Relaxed crystal structures

Ag2ZnGeTe3S (Cm), relaxed in r2SCAN+rVV10:
{"group": "Cm", "cell": {"a": 8.235, "b": 8.46, "c": 7.51, "beta": 122.68}, "sites": [["Ag", "4b", 0, 0.2189, 0], ["Zn", "2a", 0.4783, 0, 0.4621], ["Ge", "2a", 0.0095, 0, 0.4715], ["Te", "2a", 0.6304, 0, 0.2218], ["Te", "4b", 0.1093, 0.2485, 0.712], ["S", "2a", 0.1349, 0, 0.2645]]}
